Relaxed structures from a DFT study of the gas-phase protolysis MoCl4 + (CH3)3CNH2 → Mo((CH3)3CNH)Cl3 + HCl

They can include metastable forms and fragments. Learned potentials proposed many of the starting structures.

A free molecule (4 C, 3 Cl, 10 H, 1 Mo and 1 N atoms, triplet), relaxed in ωB97X-D3(BJ):
19
pbc="F F F"
Mo -0.152 2.373 -0.002
C -1.083 -1.408 -0.662
H -1.895 -1.68 0.031
H -1.519 -0.843 -1.5
H -0.645 -2.339 -1.055
C -0.018 -0.57 0.053
C 1.08 -0.145 -0.93
H 1.855 0.459 -0.428
H 0.66 0.419 -1.781
H 1.584 -1.026 -1.353
C 0.587 -1.332 1.236
H 1.07 -2.26 0.893
H 1.338 -0.713 1.75
H -0.194 -1.605 1.964
N -0.648 0.664 0.556
H -1.392 0.529 1.233
Cl 1.835 3.08 0.834
Cl -1.633 3.514 1.267
Cl -0.832 2.885 -2.106

A free molecule (4 C, 3 Cl, 10 H, 1 Mo and 1 N atoms, singlet), relaxed in ωB97X-D3(BJ):
19
pbc="F F F"
Mo 0.547 -0.203 2.34
C 0.843 0.743 -1.536
H 1.885 0.571 -1.223
H 0.679 1.83 -1.609
H 0.701 0.31 -2.539
C -0.13 0.113 -0.534
C 0.135 -1.39 -0.404
H 1.181 -1.588 -0.118
H -0.043 -1.897 -1.363
H -0.543 -1.854 0.334
C -1.585 0.369 -0.94
H -1.796 -0.07 -1.928
H -1.791 1.45 -0.996
H -2.273 -0.075 -0.204
N 0.1 0.722 0.788
H -0.019 1.731 0.812
Cl 0.624 1.599 3.692
Cl 2.682 -0.951 2.3
Cl -1.198 -1.41 3.128

The reactants' complex (4 C, 4 Cl, 11 H, 1 Mo and 1 N atoms, triplet), relaxed in ωB97X-D3(BJ):
21
pbc="F F F"
Mo -1.88 -0.958 -1.655
Cl 0.058 -1.518 -2.643
Cl -2.581 -1.962 0.238
Cl -3.167 -2.241 -3.039
Cl -2.847 0.996 -2.234
C 1.646 0.759 -0.486
H 1.484 1.81 -0.779
H 1.664 0.142 -1.393
H 2.631 0.695 -0.002
C 0.561 0.293 0.487
C 0.552 1.198 1.726
H -0.228 0.882 2.44
H 1.521 1.149 2.245
H 0.367 2.248 1.449
C 0.774 -1.162 0.903
H -0.019 -1.499 1.587
H 1.739 -1.258 1.424
H 0.787 -1.831 0.031
N -0.774 0.433 -0.194
H -0.804 1.347 -0.641
H -1.483 0.478 0.535
